Relaxed surfaces of Pd2SiGe (Pmc21)

Miller indices refer to the conventional cell with roughly a = 3.5 Å, b = 6.2 Å, c = 5.7 Å. A slab's termination, or an adsorbate's site, needn't be the most stable one. Unless it was free, the lattice is the bulk crystal's, which may come from another functional.

A (110) slab (6 Ge, 12 Pd and 6 Si atoms), relaxed in RPBE:
24
Lattice="5.7613 0 0 0 7.2487 0 0 0 22.4976" pbc="T T F"
Ge 3.859 1.666 7.14
Si 4.744 5.221 7.474
Pd 2.909 6.698 8.082
Pd 5.748 3.056 8.233
Pd 5.723 0.186 8.271
Pd 2.973 3.767 8.471
Si 1.833 1.612 9.026
Ge 1.064 5.278 9.084
Ge 3.96 0.103 10.259
Si 4.681 3.704 10.34
Pd 0.053 1.574 11.11
Pd 2.872 5.188 11.112
Pd 2.933 2.192 11.387
Pd 5.753 5.827 11.385
Si 1.8 0.062 12.158
Ge 1.08 3.663 12.239
Ge 3.945 5.737 13.414
Si 4.714 2.155 13.472
Pd 0.092 0 14.027
Pd 2.842 3.58 14.226
Pd 2.867 0.71 14.264
Pd 0.028 4.317 14.416
Si 1.864 5.794 15.024
Ge 0.978 2.1 15.357

A (110) slab with H added as an adsorbate (12 Ge, 1 H, 24 Pd and 12 Si atoms), relaxed in RPBE with the first 24 atoms held:
49
Lattice="5.7613 7.2487 0 -5.7613 7.2487 0 0 0 22.4976" pbc="T T F"
Ge -1.903 8.915 5.89
Ge 3.859 8.915 5.89
Si -1.017 5.221 6.224
Si -1.017 12.47 6.224
Pd -2.853 6.698 6.832
Pd 2.909 6.698 6.832
Pd -0.038 0.186 7.021
Pd -0.013 3.056 6.983
Pd -0.038 7.435 7.021
Pd -0.013 10.305 6.983
Pd -2.789 3.767 7.221
Pd 2.973 3.767 7.221
Ge 1.064 5.278 7.834
Si -3.928 8.86 7.776
Si 1.833 8.86 7.776
Ge 1.064 12.526 7.834
Ge -1.801 7.352 9.009
Ge 3.96 7.352 9.009
Si -1.081 3.704 9.09
Si -1.081 10.953 9.09
Pd 0.053 1.574 9.86
Pd -2.889 5.188 9.862
Pd 2.872 5.188 9.862
Pd 0.053 8.823 9.86
Pd -0.016 5.826 10.115
Pd -2.826 9.431 10.141
Pd 2.933 9.445 10.123
Pd -0.006 13.073 10.134
Si -3.963 7.306 10.91
Si 1.791 7.325 10.886
Ge 1.079 3.661 10.983
Ge 1.079 10.914 10.99
Si -1.021 2.153 12.215
Ge -1.786 5.737 12.17
Ge 3.934 5.72 12.193
Si -1.031 9.377 12.222
Pd -5.675 7.235 12.781
Pd 0.131 7.239 12.804
Pd -2.909 10.803 12.942
Pd 2.861 10.828 12.941
Pd -2.888 7.941 13.014
Pd 2.881 7.958 12.96
Pd 0.046 4.299 13.174
Pd 0.035 11.551 13.172
Si -3.895 5.788 13.752
Si 1.882 5.767 13.844
Ge 0.994 2.104 14.101
Ge 1.004 9.334 14.088
H 2.283 5.892 15.294

A (110) slab with H added as an adsorbate (12 Ge, 1 H, 24 Pd and 12 Si atoms), relaxed in RPBE with the first 24 atoms held:
49
Lattice="5.7613 7.2487 0 -5.7613 7.2487 0 0 0 22.4976" pbc="T T F"
Ge -1.903 8.915 5.89
Ge 3.859 8.915 5.89
Si -1.017 5.221 6.224
Si -1.017 12.47 6.224
Pd -2.853 6.698 6.832
Pd 2.909 6.698 6.832
Pd -0.038 0.186 7.021
Pd -0.013 3.056 6.983
Pd -0.038 7.435 7.021
Pd -0.013 10.305 6.983
Pd -2.789 3.767 7.221
Pd 2.973 3.767 7.221
Ge 1.064 5.278 7.834
Si -3.928 8.86 7.776
Si 1.833 8.86 7.776
Ge 1.064 12.526 7.834
Ge -1.801 7.352 9.009
Ge 3.96 7.352 9.009
Si -1.081 3.704 9.09
Si -1.081 10.953 9.09
Pd 0.053 1.574 9.86
Pd -2.889 5.188 9.862
Pd 2.872 5.188 9.862
Pd 0.053 8.823 9.86
Pd -0.015 5.816 10.143
Pd -2.846 9.437 10.117
Pd 2.939 9.446 10.124
Pd -0.008 13.08 10.131
Si -3.962 7.315 10.915
Si 1.802 7.304 10.897
Ge 1.084 3.662 11.002
Ge 1.077 10.928 10.957
Si -1.063 2.149 12.225
Ge -1.827 5.724 12.172
Ge 3.931 5.731 12.163
Si -1.055 9.389 12.234
Pd -5.681 7.244 12.775
Pd 0.087 7.23 12.777
Pd 2.87 7.93 13.026
Pd -2.897 7.952 13.023
Pd -2.916 10.82 12.991
Pd 2.827 10.833 12.999
Pd 0.032 11.566 13.144
Pd 0.027 4.307 13.175
Si -3.903 5.798 13.78
Si 1.861 5.782 13.786
Ge 0.996 9.33 14.008
Ge 0.968 2.089 14.113
H 0.587 9.271 15.517

A (110) slab with CO added as an adsorbate (1 C, 12 Ge, 1 O, 24 Pd and 12 Si atoms), relaxed in RPBE with the first 24 atoms held:
50
Lattice="5.7613 7.2487 0 -5.7613 7.2487 0 0 0 22.4976" pbc="T T F"
Ge -1.903 8.915 5.89
Ge 3.859 8.915 5.89
Si -1.017 5.221 6.224
Si -1.017 12.47 6.224
Pd -2.853 6.698 6.832
Pd 2.909 6.698 6.832
Pd -0.038 0.186 7.021
Pd -0.013 3.056 6.983
Pd -0.038 7.435 7.021
Pd -0.013 10.305 6.983
Pd -2.789 3.767 7.221
Pd 2.973 3.767 7.221
Ge 1.064 5.278 7.834
Si -3.928 8.86 7.776
Si 1.833 8.86 7.776
Ge 1.064 12.526 7.834
Ge -1.801 7.352 9.009
Ge 3.96 7.352 9.009
Si -1.081 3.704 9.09
Si -1.081 10.953 9.09
Pd 0.053 1.574 9.86
Pd -2.889 5.188 9.862
Pd 2.872 5.188 9.862
Pd 0.053 8.823 9.86
Pd -0.013 5.832 10.124
Pd 2.938 9.448 10.137
Pd 0.006 13.079 10.114
Pd -2.822 9.435 10.164
Si -3.961 7.312 10.911
Si 1.797 7.333 10.886
Ge 1.069 3.664 10.977
Ge 1.076 10.915 10.988
Ge -1.799 5.732 12.15
Si -1.023 2.136 12.229
Ge 3.959 5.727 12.173
Si -1.023 9.392 12.231
Pd -5.657 7.234 12.778
Pd 0.098 7.254 12.802
Pd 2.858 10.819 12.949
Pd -2.879 7.946 13.014
Pd 2.879 7.948 12.987
Pd -2.904 10.817 12.954
Pd 0.01 4.271 13.175
Pd 0.043 11.555 13.172
Si 1.835 5.756 13.747
Si -3.877 5.785 13.765
Ge 1.007 2.09 14.122
Ge 1.01 9.338 14.114
C 2.406 5.907 15.5
O 2.696 5.982 16.623

A (110) slab with CO added as an adsorbate (1 C, 12 Ge, 1 O, 24 Pd and 12 Si atoms), relaxed in RPBE with the first 24 atoms held:
50
Lattice="5.7613 7.2487 0 -5.7613 7.2487 0 0 0 22.4976" pbc="T T F"
Ge -1.903 8.915 5.89
Ge 3.859 8.915 5.89
Si -1.017 5.221 6.224
Si -1.017 12.47 6.224
Pd -2.853 6.698 6.832
Pd 2.909 6.698 6.832
Pd -0.038 0.186 7.021
Pd -0.013 3.056 6.983
Pd -0.038 7.435 7.021
Pd -0.013 10.305 6.983
Pd -2.789 3.767 7.221
Pd 2.973 3.767 7.221
Ge 1.064 5.278 7.834
Si -3.928 8.86 7.776
Si 1.833 8.86 7.776
Ge 1.064 12.526 7.834
Ge -1.801 7.352 9.009
Ge 3.96 7.352 9.009
Si -1.081 3.704 9.09
Si -1.081 10.953 9.09
Pd 0.053 1.574 9.86
Pd -2.889 5.188 9.862
Pd 2.872 5.188 9.862
Pd 0.053 8.823 9.86
Pd -0.004 5.818 10.12
Pd -2.837 9.438 10.096
Pd 2.916 9.454 10.146
Pd -0.004 13.067 10.107
Si -3.935 7.3 10.872
Si 1.813 7.318 10.871
Ge 1.09 3.659 10.98
Ge 1.047 10.93 11.121
Ge -1.761 5.721 12.128
Ge 4.019 5.698 12.135
Si -1.002 2.157 12.218
Si -0.984 9.395 12.224
Pd -5.609 7.234 12.719
Pd 0.141 7.24 12.748
Pd -2.888 10.803 12.904
Pd 2.953 7.933 12.954
Pd -2.843 7.954 12.979
Pd 2.874 10.821 12.998
Pd 0.068 4.309 13.165
Pd 0.05 11.552 13.501
Si 1.925 5.781 13.725
Si -3.772 5.815 13.757
Ge 1.027 2.077 14.088
Ge 1.126 9.219 14.149
C -0.574 11.752 15.39
O -0.877 11.868 16.493
